Relaxed structures from a DFT study of the fcc Ir(111) / about 10 Å of melt-quenched Ti2ON / fcc Ir(111) junction

They can include metastable forms and reference structures, such as a clean host or a free molecule. Learned potentials proposed many of the starting structures, and made any amorphous part.

The stack (Ir120N17O17Ti34), relaxed in r2SCAN under constraints:
188
Lattice="9.4182 0 0 -4.7091 8.1564 0 0 0 44" pbc="T T F"
Ir 3.139 0 6.5
Ir 7.849 0 6.5
Ir 0.785 1.359 6.5
Ir 5.494 1.359 6.5
Ir -1.57 2.719 6.5
Ir 3.139 2.719 6.5
Ir 0.785 4.078 6.5
Ir 5.494 4.078 6.5
Ir -1.57 5.438 6.5
Ir 3.139 5.438 6.5
Ir -3.924 6.797 6.5
Ir 0.785 6.797 6.5
Ir 1.57 0 8.72
Ir 6.279 0 8.72
Ir -0.785 1.359 8.72
Ir 3.924 1.359 8.72
Ir 1.57 2.719 8.72
Ir 6.279 2.719 8.72
Ir -0.785 4.078 8.72
Ir 3.924 4.078 8.72
Ir -3.139 5.438 8.72
Ir 1.57 5.438 8.72
Ir -0.785 6.797 8.72
Ir 3.924 6.797 8.72
Ir 0.009 0.003 10.905
Ir 2.356 1.353 10.91
Ir 7.066 1.36 10.916
Ir -0.005 2.722 10.932
Ir 4.718 2.715 10.914
Ir -2.339 4.075 10.916
Ir 2.348 4.079 10.909
Ir -0.005 5.437 10.937
Ir 4.724 5.448 10.915
Ir -2.352 6.784 10.916
Ir 2.351 6.804 10.904
Ir -0.008 8.149 10.917
Ir 7.885 0.005 13.112
Ir 5.504 1.369 13.128
Ir 3.144 2.726 13.095
Ir 5.517 4.101 13.11
Ir 3.142 5.443 13.081
Ir -3.919 6.798 13.15
Ir 0.794 6.81 13.128
Ir -1.594 8.131 13.119
Ir 0.809 1.384 13.152
Ir 7.84 2.716 13.173
Ir 0.776 4.08 13.172
Ir -1.568 5.425 13.194
Ir 3.966 4.13 15.241
Ir 6.286 0.027 15.292
Ir 3.934 1.271 15.32
Ir 1.529 5.503 15.349
Ir -3.13 8.114 15.337
Ir -0.72 1.272 15.436
Ir 1.603 2.745 15.433
Ir -0.819 4.052 15.442
Ir 6.159 2.746 15.457
Ir 3.899 6.798 15.457
Ir -0.796 6.783 15.64
Ir -3.124 5.489 15.688
Ti 3.641 2.695 17.347
N 1.875 3.595 17.299
Ti 7.383 1.974 17.432
Ti 3.219 5.256 17.409
Ti 4.93 0.148 17.468
N -0.904 3.687 17.573
Ti 0.333 5.18 17.648
Ti 0.651 2.258 17.865
Ti 6.35 4.323 17.888
Ti -2.275 7.006 17.891
Ti 4.108 7.876 17.88
O 6.766 0.237 18.295
O 1.184 0.345 18.312
N 4.419 4.123 18.634
O 4.184 1.474 18.676
N -0.39 6.874 18.862
O 1.893 5.407 18.983
N 6.749 2.787 19.312
N -2.785 5.625 19.377
O 1.278 2.814 19.721
Ti 1.451 7.122 19.689
O 3.679 7.427 19.791
Ti 4.648 5.666 19.853
Ti 7.543 1.209 20.079
Ti 4.772 2.699 20.104
O 5.804 0.674 20.662
Ti -1.401 6.527 20.654
Ti -2.299 4.14 20.776
Ti 1.469 1.414 20.945
Ti 1.514 4.418 20.919
O -2.947 7.722 20.935
O 3.671 4.328 21.229
O 3.416 1.707 21.29
N -0.434 4.603 21.265
O -0.589 1.545 21.422
O 1.71 6.369 21.41
O 5.925 3.016 21.898
N -2.603 5.497 22.281
Ti 4.866 0.675 22.389
N -0.892 7.341 22.602
Ti 5.054 4.841 22.678
Ti -0.005 2.947 22.832
Ti -2.988 7.311 22.878
Ti 2.717 2.706 22.976
N 1.277 1.298 23.097
N 1.487 4.4 23.124
Ti -0.523 5.48 23.142
N 4.384 6.673 23.072
Ti 8.654 0.451 23.155
Ti 2.286 6.364 23.213
N 6.701 0.322 23.326
N 4.406 1.912 23.766
Ti 6.424 2.432 23.816
N -1.03 3.899 24.332
N 5.399 4.388 24.525
O 0.777 6.4 24.62
O -2.742 7.17 24.852
O 2.459 2.842 24.963
O 8.931 0.403 25.079
Ti 1.136 4.25 25.304
Ti 4.688 6.513 25.34
Ti 1.525 1.107 25.381
Ti 4.376 2.933 25.509
Ti -2.317 4.952 25.47
Ti 2.144 8.095 25.484
Ti -0.794 7.296 25.564
N 6.319 1.946 25.672
Ti -0.962 2.308 25.653
Ir 3.217 6.41 27.393
Ir 3.184 0.941 27.486
Ir 0.834 2.307 27.592
Ir 5.632 2.285 27.621
Ir 5.545 5.074 27.622
Ir -1.505 3.718 27.711
Ir 3.208 3.707 27.716
Ir 0.877 5.026 27.702
Ir -1.489 6.347 27.674
Ir -3.866 7.73 27.72
Ir 0.85 7.723 27.684
Ir 7.896 0.885 27.839
Ir 1.653 0.96 29.884
Ir 3.997 2.297 29.861
Ir 1.624 3.656 29.922
Ir 6.337 3.65 29.894
Ir 3.976 5.019 29.924
Ir -3.075 6.379 29.918
Ir 1.633 6.384 29.929
Ir -0.733 7.748 29.939
Ir 4.006 7.716 29.935
Ir 6.325 0.934 29.958
Ir -0.715 2.304 29.958
Ir -0.698 5.027 29.951
Ir 0.07 0.934 32.139
Ir 4.766 0.949 32.142
Ir 2.424 2.307 32.133
Ir 7.126 2.302 32.145
Ir 4.775 3.664 32.134
Ir -2.299 5.019 32.141
Ir 2.424 5.021 32.147
Ir 0.065 6.385 32.147
Ir 4.772 6.373 32.144
Ir -2.299 7.738 32.136
Ir 2.424 7.738 32.148
Ir 0.064 3.661 32.154
Ir 3.207 0.942 34.338
Ir 7.916 0.942 34.338
Ir 0.852 2.301 34.338
Ir 5.561 2.301 34.338
Ir -1.502 3.661 34.338
Ir 3.207 3.661 34.338
Ir 0.852 5.02 34.338
Ir 5.561 5.02 34.338
Ir -1.502 6.38 34.338
Ir 3.207 6.38 34.338
Ir -3.857 7.739 34.338
Ir 0.852 7.739 34.338
Ir 1.637 0.942 36.558
Ir 6.346 0.942 36.558
Ir -0.718 2.301 36.558
Ir 3.992 2.301 36.558
Ir 1.637 3.661 36.558
Ir 6.346 3.661 36.558
Ir -0.718 5.02 36.558
Ir 3.992 5.02 36.558
Ir -3.072 6.38 36.558
Ir 1.637 6.38 36.558
Ir -0.718 7.739 36.558
Ir 3.992 7.739 36.558

The stack (Ir120N17O17Ti34), relaxed in r2SCAN under constraints:
188
Lattice="9.4182 0 0 -4.7091 8.1564 0 0 0 44" pbc="T T F"
Ir 3.139 0 6.5
Ir 7.849 0 6.5
Ir 0.785 1.359 6.5
Ir 5.494 1.359 6.5
Ir -1.57 2.719 6.5
Ir 3.139 2.719 6.5
Ir 0.785 4.078 6.5
Ir 5.494 4.078 6.5
Ir -1.57 5.438 6.5
Ir 3.139 5.438 6.5
Ir -3.924 6.797 6.5
Ir 0.785 6.797 6.5
Ir 1.57 0 8.72
Ir 6.279 0 8.72
Ir -0.785 1.359 8.72
Ir 3.924 1.359 8.72
Ir 1.57 2.719 8.72
Ir 6.279 2.719 8.72
Ir -0.785 4.078 8.72
Ir 3.924 4.078 8.72
Ir -3.139 5.438 8.72
Ir 1.57 5.438 8.72
Ir -0.785 6.797 8.72
Ir 3.924 6.797 8.72
Ir 0.006 0.002 10.906
Ir 2.355 1.357 10.919
Ir 7.067 1.355 10.917
Ir 0.004 2.714 10.947
Ir 4.71 2.713 10.911
Ir -2.352 4.075 10.921
Ir 2.353 4.074 10.918
Ir 0.002 5.434 10.911
Ir 4.714 5.44 10.914
Ir -2.355 6.8 10.91
Ir 2.362 6.8 10.9
Ir -0.005 8.156 10.919
Ir 7.876 0.007 13.114
Ir 5.511 1.358 13.139
Ir 3.139 2.712 13.129
Ir 5.489 4.066 13.119
Ir -1.558 5.437 13.105
Ir 3.152 5.421 13.114
Ir -3.916 6.804 13.127
Ir 0.797 6.796 13.094
Ir 3.138 0.009 13.159
Ir 0.791 1.371 13.176
Ir 7.851 2.708 13.176
Ir 0.792 4.071 13.161
Ir 1.594 5.493 15.308
Ir 3.918 6.789 15.344
Ir 1.544 0.026 15.361
Ir 3.943 1.345 15.426
Ir 6.24 2.737 15.4
Ir -0.86 4.11 15.389
Ir 3.901 4.096 15.442
Ir 6.247 5.477 15.356
Ir -0.758 6.834 15.377
Ir 1.591 8.134 15.364
Ir 1.582 2.69 15.549
Ir 8.628 1.34 15.568
Ti 0.675 4.305 17.289
Ti -1.918 6.147 17.417
Ti 5.174 0.22 17.534
Ti 3.296 2.545 17.598
Ti 7.425 2.696 17.588
Ti 4.916 4.962 17.554
Ti 3.277 7.858 17.652
Ti 0.757 1.282 17.865
O -2.949 7.607 18.109
N -0.281 2.981 18.402
N 6.727 1.031 18.524
O 6.731 4.543 18.55
N 4.019 6.317 18.546
O -0.416 6.884 18.628
O 4.141 1.244 18.774
N 4.219 3.715 18.955
O 1.353 5.036 18.979
N 1.918 1.903 19.438
Ti -1.778 8.104 19.519
O 9.055 0.517 19.578
Ti 3.13 5.148 19.745
Ti 0.576 3.465 20.04
Ti 5.848 3.949 20.239
Ti 0.554 6.495 20.308
Ti 7.182 0.958 20.503
Ti 3.515 2.39 20.46
N 2.461 6.974 20.745
Ti 4.484 7.106 20.686
O 5.421 2.187 20.942
O -0.395 4.876 20.906
O -2.855 7.534 21.015
N 4.81 5.232 21.076
Ti 0.892 1.261 21.196
O 2.373 3.998 21.156
O -0.873 2.287 21.29
Ti -1.67 6.101 21.795
O 6.884 4.3 22.032
N 2.729 1.621 22.245
N 0.164 6.864 22.308
Ti 4.64 0.673 22.468
N 6.607 0.705 22.526
N 4.628 7.868 22.504
Ti -0.616 3.697 22.712
Ti 2.079 6.889 22.76
Ti 2.248 3.503 23.01
Ti 5.326 5.202 23.027
Ti 1.822 0.068 23.25
O 3.275 5.299 23.401
Ti 8.225 0.937 23.455
N -2.596 6.313 23.712
N 0.81 4.658 23.926
Ti -0.546 6.293 24.206
O -1.161 2.715 24.301
N 4.009 0.237 24.47
O 5.71 3.973 24.556
N 2.752 7.798 24.728
O 0.974 0.773 24.828
O 2.917 2.866 24.776
Ti 2.296 5.788 25.354
Ti 5.688 0.129 25.613
Ti 0.259 3.7 25.631
N -1.167 5.018 25.745
Ti -2.992 5.726 25.7
Ti 2.733 1.186 25.78
Ti 7.024 3.062 25.81
Ti 4.203 3.853 25.844
N 4.26 5.812 25.798
Ti 4.443 7.783 25.863
Ir 6.056 1.588 27.636
Ir 1.445 4.287 27.661
Ir 1.315 6.979 27.741
Ir -1.015 5.596 27.8
Ir 3.724 5.661 27.832
Ir -3.3 7.052 27.848
Ir 3.772 0.196 27.882
Ir 1.325 1.577 27.912
Ir -0.96 2.865 27.913
Ir 6.053 4.261 27.905
Ir 8.4 0.245 28.005
Ir 3.667 2.807 27.966
Ir 2.155 0.191 30.134
Ir 6.812 0.174 30.13
Ir 4.515 1.524 30.135
Ir 2.118 2.919 30.128
Ir 6.855 2.903 30.144
Ir -0.202 4.271 30.1
Ir 4.489 4.26 30.134
Ir -2.566 5.622 30.111
Ir 2.158 5.622 30.1
Ir -0.208 6.939 30.086
Ir 4.5 6.978 30.125
Ir -0.224 1.541 30.189
Ir 2.932 1.543 32.349
Ir 7.624 1.541 32.349
Ir 5.276 2.899 32.336
Ir -1.779 4.266 32.34
Ir 2.919 4.258 32.343
Ir 0.578 5.617 32.338
Ir 5.283 5.62 32.335
Ir -1.781 6.985 32.336
Ir 2.926 6.981 32.339
Ir 0.578 0.178 32.353
Ir 5.274 0.172 32.354
Ir 0.569 2.913 32.354
Ir 3.713 0.184 34.539
Ir 8.422 0.184 34.539
Ir 1.358 1.543 34.539
Ir 6.068 1.543 34.539
Ir -0.996 2.903 34.539
Ir 3.713 2.903 34.539
Ir 1.358 4.262 34.539
Ir 6.068 4.262 34.539
Ir -0.996 5.621 34.539
Ir 3.713 5.621 34.539
Ir -3.351 6.981 34.539
Ir 1.358 6.981 34.539
Ir 2.143 0.184 36.759
Ir 6.852 0.184 36.759
Ir -0.211 1.543 36.759
Ir 4.498 1.543 36.759
Ir 2.143 2.903 36.759
Ir 6.852 2.903 36.759
Ir -0.211 4.262 36.759
Ir 4.498 4.262 36.759
Ir -2.566 5.621 36.759
Ir 2.143 5.621 36.759
Ir -0.211 6.981 36.759
Ir 4.498 6.981 36.759

The stack (Ir120N17O17Ti34), relaxed in r2SCAN under constraints:
188
Lattice="9.4182 0 0 -4.7091 8.1564 0 0 0 44" pbc="T T F"
Ir 3.139 0 6.5
Ir 7.849 0 6.5
Ir 0.785 1.359 6.5
Ir 5.494 1.359 6.5
Ir -1.57 2.719 6.5
Ir 3.139 2.719 6.5
Ir 0.785 4.078 6.5
Ir 5.494 4.078 6.5
Ir -1.57 5.438 6.5
Ir 3.139 5.438 6.5
Ir -3.924 6.797 6.5
Ir 0.785 6.797 6.5
Ir 1.57 0 8.72
Ir 6.279 0 8.72
Ir -0.785 1.359 8.72
Ir 3.924 1.359 8.72
Ir 1.57 2.719 8.72
Ir 6.279 2.719 8.72
Ir -0.785 4.078 8.72
Ir 3.924 4.078 8.72
Ir -3.139 5.438 8.72
Ir 1.57 5.438 8.72
Ir -0.785 6.797 8.72
Ir 3.924 6.797 8.72
Ir 0.013 0.005 10.925
Ir 4.704 0.013 10.924
Ir 2.367 1.364 10.93
Ir 7.06 1.353 10.905
Ir -0.001 2.717 10.919
Ir 4.711 2.72 10.917
Ir -2.352 4.077 10.913
Ir 2.359 4.07 10.911
Ir -0.001 5.447 10.92
Ir 4.705 5.443 10.905
Ir -2.352 6.8 10.924
Ir 2.351 6.796 10.912
Ir 5.491 1.347 13.142
Ir 0.819 1.385 13.142
Ir 7.844 2.696 13.104
Ir 0.804 4.094 13.12
Ir 5.494 4.112 13.104
Ir -1.555 5.448 13.131
Ir 3.121 5.437 13.117
Ir -3.92 6.816 13.127
Ir 0.775 6.82 13.13
Ir 3.148 8.15 13.129
Ir 3.158 2.701 13.168
Ir -1.575 8.153 13.188
Ir 6.209 2.698 15.272
Ir -0.792 4.038 15.29
Ir 6.275 5.442 15.306
Ir 3.922 6.759 15.337
Ir 6.309 0.028 15.439
Ir 8.658 1.307 15.365
Ir 3.935 4.059 15.371
Ir 1.562 5.462 15.373
Ir 1.61 2.77 15.455
Ir -3.154 8.134 15.534
Ir 3.964 1.316 15.611
Ir -0.778 6.782 15.589
Ti 7.36 1.917 17.369
Ti -1.247 4.811 17.438
Ti 0.886 1.712 17.541
Ti 4.714 6.639 17.631
Ti 3.913 2.744 17.712
Ti 2.258 4.871 17.677
Ti 0.814 7.204 17.706
O 6.604 3.614 17.766
Ti -1.886 7.851 17.778
O -0.502 2.815 18.299
O 2.714 6.778 18.296
N 4.144 4.794 18.396
O 0.399 5.237 18.4
O -2.736 6.133 18.453
N 2.595 1.53 18.605
N 0.278 0.082 19.01
O 6.651 1.021 18.964
Ti 5.87 4.452 19.22
N -0.568 7.408 19.403
O 4.924 2.775 19.722
Ti 3.2 8.023 19.697
Ti 0.074 3.871 19.954
N 2.036 3.907 19.978
Ti 3.996 1.082 20.134
Ti 1.46 1.217 20.32
N -1.941 3.778 20.38
Ti 3.39 5.115 20.437
Ti -2.458 6.836 20.396
Ti 6.437 2.227 20.837
O 5.374 5.603 20.796
O 2.331 6.657 20.827
Ti 0.301 6.734 21.084
O 7.696 0.887 21.431
O 0.268 2.352 21.413
N 2.907 1.917 21.683
N 0.26 4.818 21.761
N 5.057 0.554 21.853
N -3.485 7.97 21.864
Ti 1.833 3.544 21.973
Ti -1.669 4.43 22.224
N -1.546 6.379 22.163
N 3.633 4.514 22.374
O 6.254 3.059 22.549
Ti -0.16 0.851 22.622
Ti 3.135 0.161 22.688
Ti 5.202 6.27 22.682
Ti 4.358 2.702 22.919
Ti 1.885 8.151 22.96
N 3.694 7.345 23.276
Ti 0.162 5.538 23.629
Ti 2.806 5.62 23.854
O 3.143 1.416 24.19
O 1.519 3.98 24.173
N -1.353 4.218 24.341
O 0.102 1.536 24.376
O -3.462 6.025 24.424
O -0.503 7.093 24.734
N 6.522 0.75 24.785
N 4.787 3.116 24.923
Ti 8.422 0.222 25.389
Ti 6.732 2.806 25.36
Ti 0.026 3.206 25.435
Ti 4.582 1.033 25.518
Ti 2.777 2.96 25.495
Ti -1.868 5.785 25.559
N 3.199 6.442 25.647
Ti 4.698 5.062 25.682
Ti 1.238 6.898 25.816
Ir 8.146 1.41 27.545
Ir 1.114 2.701 27.642
Ir -1.327 4.06 27.61
Ir 3.391 1.367 27.666
Ir 5.777 2.662 27.713
Ir 0.982 5.344 27.701
Ir 5.858 5.424 27.745
Ir 3.417 6.752 27.675
Ir 5.718 0.053 27.843
Ir 3.4 4.035 27.764
Ir -1.295 6.81 27.795
Ir -3.643 8.149 27.752
Ir 8.9 0.004 29.901
Ir 4.202 0.013 30.029
Ir 1.826 1.34 29.995
Ir 6.582 1.371 29.976
Ir -0.501 2.718 29.973
Ir 4.185 2.719 29.984
Ir 1.84 4.073 29.994
Ir 6.551 4.059 29.977
Ir -0.512 5.431 29.968
Ir 4.204 5.445 29.98
Ir -2.868 6.805 29.984
Ir 1.85 6.776 29.959
Ir 7.344 0 32.172
Ir 0.266 1.358 32.197
Ir 4.991 1.366 32.203
Ir 2.62 2.711 32.198
Ir 7.343 2.722 32.204
Ir 0.268 4.078 32.195
Ir 4.982 4.074 32.191
Ir -2.083 5.436 32.188
Ir 2.631 5.434 32.195
Ir 0.28 6.794 32.198
Ir 4.985 6.8 32.189
Ir -2.079 8.154 32.211
Ir 3.416 1.357 34.391
Ir 8.125 1.357 34.391
Ir 1.062 2.717 34.391
Ir 5.771 2.717 34.391
Ir -1.293 4.076 34.391
Ir 3.416 4.076 34.391
Ir 1.062 5.435 34.391
Ir 5.771 5.435 34.391
Ir -1.293 6.795 34.391
Ir 3.416 6.795 34.391
Ir -3.647 8.154 34.391
Ir 1.062 8.154 34.391
Ir 1.847 1.357 36.611
Ir 6.556 1.357 36.611
Ir -0.508 2.717 36.611
Ir 4.201 2.717 36.611
Ir 1.847 4.076 36.611
Ir 6.556 4.076 36.611
Ir -0.508 5.435 36.611
Ir 4.201 5.435 36.611
Ir -2.863 6.795 36.611
Ir 1.847 6.795 36.611
Ir -0.508 8.154 36.611
Ir 4.201 8.154 36.611

One of the parted halves (Ir60N5O5Ti11), relaxed in r2SCAN with the first 24 atoms held:
81
Lattice="9.4182 0 0 -4.7091 8.1564 0 0 0 44" pbc="T T F"
Ir 3.139 0 6.5
Ir 7.849 0 6.5
Ir 0.785 1.359 6.5
Ir 5.494 1.359 6.5
Ir -1.57 2.719 6.5
Ir 3.139 2.719 6.5
Ir 0.785 4.078 6.5
Ir 5.494 4.078 6.5
Ir -1.57 5.438 6.5
Ir 3.139 5.438 6.5
Ir -3.924 6.797 6.5
Ir 0.785 6.797 6.5
Ir 1.57 0 8.72
Ir 6.279 0 8.72
Ir -0.785 1.359 8.72
Ir 3.924 1.359 8.72
Ir 1.57 2.719 8.72
Ir 6.279 2.719 8.72
Ir -0.785 4.078 8.72
Ir 3.924 4.078 8.72
Ir -3.139 5.438 8.72
Ir 1.57 5.438 8.72
Ir -0.785 6.797 8.72
Ir 3.924 6.797 8.72
Ir 0.006 0.015 10.904
Ir 2.358 1.352 10.919
Ir 7.068 1.359 10.92
Ir -0.006 2.731 10.926
Ir 4.716 2.716 10.908
Ir -2.344 4.075 10.911
Ir 2.342 4.073 10.92
Ir -0.003 5.435 10.93
Ir 4.711 5.446 10.907
Ir -2.349 6.784 10.921
Ir 2.345 6.791 10.909
Ir -0.009 8.151 10.915
Ir 5.506 1.36 13.114
Ir 3.149 2.714 13.098
Ir 5.518 4.117 13.09
Ir 3.134 5.444 13.111
Ir -3.936 6.822 13.119
Ir 0.788 6.808 13.133
Ir 3.166 8.131 13.112
Ir 0.79 1.384 13.15
Ir 7.845 2.707 13.161
Ir 0.783 4.088 13.193
Ir -1.548 5.42 13.18
Ir -1.586 8.129 13.153
Ir 6.304 0.036 15.33
Ir 3.96 1.322 15.301
Ir 3.958 4.085 15.25
Ir 8.641 1.278 15.433
Ir 6.189 2.729 15.383
Ir 1.624 2.786 15.387
Ir -3.129 5.493 15.361
Ir 1.52 5.493 15.414
Ir -3.143 8.155 15.394
Ir -0.818 4.061 15.542
Ir 3.913 6.775 15.508
Ir -0.806 6.819 15.588
Ti 7.179 1.884 17.412
N 1.909 3.3 17.44
Ti 0.426 2.064 17.515
Ti 3.694 2.487 17.511
Ti 3.137 5.086 17.465
Ti 6.468 4.515 17.552
Ti 0.314 7.937 17.568
N -1.059 3.503 17.805
Ti 0.404 4.916 17.813
Ti -2.491 7.575 17.814
Ti 3.773 7.724 17.902
O 3.546 0.777 18.367
N 4.675 4.017 18.426
O 0.733 0.466 18.478
O 6.678 0.406 18.583
N -2.949 6.001 18.816
N 0.109 6.546 18.791
O 2.069 4.972 19.185
Ti 4.829 5.594 19.546
Ti 1.896 6.723 19.567
O 3.738 7.072 19.987

One of the parted halves (Ir60N12O12Ti23), relaxed in r2SCAN with the first 24 atoms held:
107
Lattice="9.4182 0 0 -4.7091 8.1564 0 0 0 44" pbc="T T F"
Ir 3.207 0.942 34.338
Ir 7.916 0.942 34.338
Ir 0.852 2.301 34.338
Ir 5.561 2.301 34.338
Ir -1.502 3.661 34.338
Ir 3.207 3.661 34.338
Ir 0.852 5.02 34.338
Ir 5.561 5.02 34.338
Ir -1.502 6.38 34.338
Ir 3.207 6.38 34.338
Ir -3.857 7.739 34.338
Ir 0.852 7.739 34.338
Ir 1.637 0.942 36.558
Ir 6.346 0.942 36.558
Ir -0.718 2.301 36.558
Ir 3.992 2.301 36.558
Ir 1.637 3.661 36.558
Ir 6.346 3.661 36.558
Ir -0.718 5.02 36.558
Ir 3.992 5.02 36.558
Ir -3.072 6.38 36.558
Ir 1.637 6.38 36.558
Ir -0.718 7.739 36.558
Ir 3.992 7.739 36.558
O 1.727 3.018 19.892
N 6.254 2.147 19.972
O -0.045 7.861 20.41
Ti 4.557 2.594 20.624
Ti 6.369 0.329 20.691
O -2.923 7.854 20.785
Ti 1.317 1.515 20.952
Ti 1.595 4.532 21.023
O 2.137 6.438 20.996
Ti -1.315 6.475 21.004
Ti 7.258 3.553 21.15
O -0.604 1.741 21.28
N -0.417 4.688 21.401
O 3.245 1.63 21.613
O 3.494 4.131 21.593
N -2.933 5.379 21.642
O 5.541 2.959 22.251
Ti 4.543 0.621 22.642
Ti 4.952 4.922 22.63
Ti -3.172 7.359 22.711
N 6.572 0.424 22.781
Ti -0.076 3.094 22.803
N -1.095 7.116 22.811
Ti 2.357 6.538 22.917
Ti 8.598 0.629 23.048
N 4.326 6.816 22.984
N 1.143 1.348 23.127
Ti 2.553 2.826 23.11
N 1.502 4.616 23.18
Ti -0.286 5.515 23.523
Ti 6.616 2.753 23.791
N 3.852 1.288 24.314
N -1.147 3.94 24.369
N 5.388 4.407 24.483
O 0.944 6.705 24.635
O -2.844 7.184 24.781
O 8.876 0.496 25.017
O 2.422 3.132 25.029
Ti 1.66 1.087 25.335
Ti 4.639 6.603 25.265
Ti -0.831 7.562 25.398
N 6.385 1.945 25.55
Ti 1.963 4.965 25.481
Ti -2.343 5.137 25.497
Ti 2.158 8.139 25.508
Ti 4.374 2.839 25.553
Ti -0.935 2.405 25.701
Ir 3.221 6.403 27.377
Ir 3.172 0.945 27.538
Ir 0.843 2.28 27.638
Ir 5.634 2.291 27.629
Ir 5.559 5.074 27.627
Ir -1.474 6.374 27.644
Ir -1.511 3.73 27.745
Ir 3.233 3.727 27.718
Ir 0.858 5.005 27.664
Ir -3.864 7.744 27.694
Ir 0.837 7.743 27.659
Ir 7.907 0.889 27.842
Ir 1.646 0.95 29.903
Ir 4.004 2.29 29.872
Ir 1.626 3.652 29.913
Ir 6.328 3.654 29.906
Ir 3.976 5.026 29.918
Ir -3.071 6.382 29.901
Ir 1.622 6.37 29.908
Ir -0.73 7.747 29.939
Ir 4.005 7.717 29.94
Ir 6.331 0.923 29.952
Ir -0.714 2.312 29.962
Ir -0.716 5.033 29.964
Ir 0.072 0.939 32.147
Ir 4.772 0.945 32.143
Ir 2.429 2.306 32.128
Ir 7.126 2.301 32.144
Ir 4.773 3.665 32.137
Ir -2.301 5.019 32.145
Ir 2.425 5.022 32.143
Ir 0.068 6.384 32.147
Ir 4.774 6.377 32.139
Ir -2.299 7.737 32.136
Ir 2.423 7.73 32.14
Ir 0.068 3.664 32.156

One of the parted halves (Ir60N12O12Ti23, net moment 0.6 μB), relaxed in r2SCAN with the first 24 atoms held:
107
Lattice="9.4182 0 0 -4.7091 8.1564 0 0 0 44" pbc="T T F"
Ir 3.207 0.942 34.338
Ir 7.916 0.942 34.338
Ir 0.852 2.301 34.338
Ir 5.561 2.301 34.338
Ir -1.502 3.661 34.338
Ir 3.207 3.661 34.338
Ir 0.852 5.02 34.338
Ir 5.561 5.02 34.338
Ir -1.502 6.38 34.338
Ir 3.207 6.38 34.338
Ir -3.857 7.739 34.338
Ir 0.852 7.739 34.338
Ir 1.637 0.942 36.558
Ir 6.346 0.942 36.558
Ir -0.718 2.301 36.558
Ir 3.992 2.301 36.558
Ir 1.637 3.661 36.558
Ir 6.346 3.661 36.558
Ir -0.718 5.02 36.558
Ir 3.992 5.02 36.558
Ir -3.072 6.38 36.558
Ir 1.637 6.38 36.558
Ir -0.718 7.739 36.558
Ir 3.992 7.739 36.558
O 1.75 3.028 19.902
N 6.256 2.198 19.99
O -0.013 7.94 20.495
Ti 4.517 2.641 20.586
Ti 6.437 0.386 20.731
O -2.882 7.863 20.784
Ti 1.331 1.518 20.952
Ti 1.599 4.556 21.031
Ti -1.296 6.526 21.024
O 2.127 6.469 21.017
Ti 7.227 3.617 21.147
O -0.593 1.685 21.274
N -0.421 4.702 21.397
O 3.245 1.662 21.631
O 3.493 4.164 21.594
N -2.926 5.417 21.68
O 5.532 2.992 22.247
Ti 4.551 0.632 22.635
Ti 4.951 4.93 22.652
Ti -3.16 7.353 22.722
Ti -0.088 3.088 22.778
N 6.581 0.48 22.851
Ti 2.353 6.55 22.944
N -1.08 7.136 22.851
N 4.328 6.821 22.993
Ti 8.616 0.621 23.062
N 1.147 1.356 23.136
Ti 2.547 2.836 23.118
N 1.498 4.616 23.18
Ti -0.295 5.5 23.512
Ti 6.609 2.681 23.77
N 3.864 1.301 24.317
N -1.154 3.917 24.353
N 5.372 4.408 24.497
O 0.947 6.694 24.637
O -2.848 7.187 24.786
O 8.886 0.503 25.03
O 2.42 3.136 25.036
Ti 1.662 1.097 25.344
Ti 4.641 6.608 25.274
Ti -0.84 7.548 25.367
Ti 1.957 4.971 25.482
Ti -2.35 5.112 25.488
Ti 2.157 8.144 25.496
N 6.38 1.956 25.572
Ti 4.379 2.847 25.552
Ti -0.939 2.411 25.7
Ir 3.219 6.403 27.377
Ir 3.173 0.941 27.539
Ir 0.844 2.281 27.642
Ir 5.637 2.289 27.628
Ir 5.561 5.075 27.631
Ir -1.473 6.374 27.634
Ir -1.511 3.731 27.743
Ir 3.233 3.726 27.72
Ir 0.858 5.004 27.666
Ir -3.863 7.742 27.697
Ir 0.835 7.742 27.656
Ir 7.907 0.886 27.841
Ir 1.646 0.95 29.903
Ir 4.003 2.288 29.871
Ir 1.626 3.651 29.915
Ir 6.328 3.653 29.906
Ir 3.975 5.026 29.918
Ir -3.07 6.38 29.9
Ir 1.621 6.369 29.908
Ir -0.73 7.746 29.937
Ir 4.004 7.717 29.941
Ir 6.33 0.922 29.951
Ir -0.715 2.311 29.961
Ir -0.716 5.033 29.963
Ir 0.072 0.938 32.147
Ir 4.772 0.944 32.142
Ir 2.428 2.306 32.13
Ir 7.126 2.3 32.143
Ir 4.773 3.665 32.137
Ir -2.301 5.019 32.145
Ir 2.424 5.022 32.144
Ir 0.067 6.384 32.147
Ir 4.774 6.377 32.139
Ir -2.299 7.737 32.135
Ir 2.422 7.729 32.14
Ir 0.067 3.664 32.155
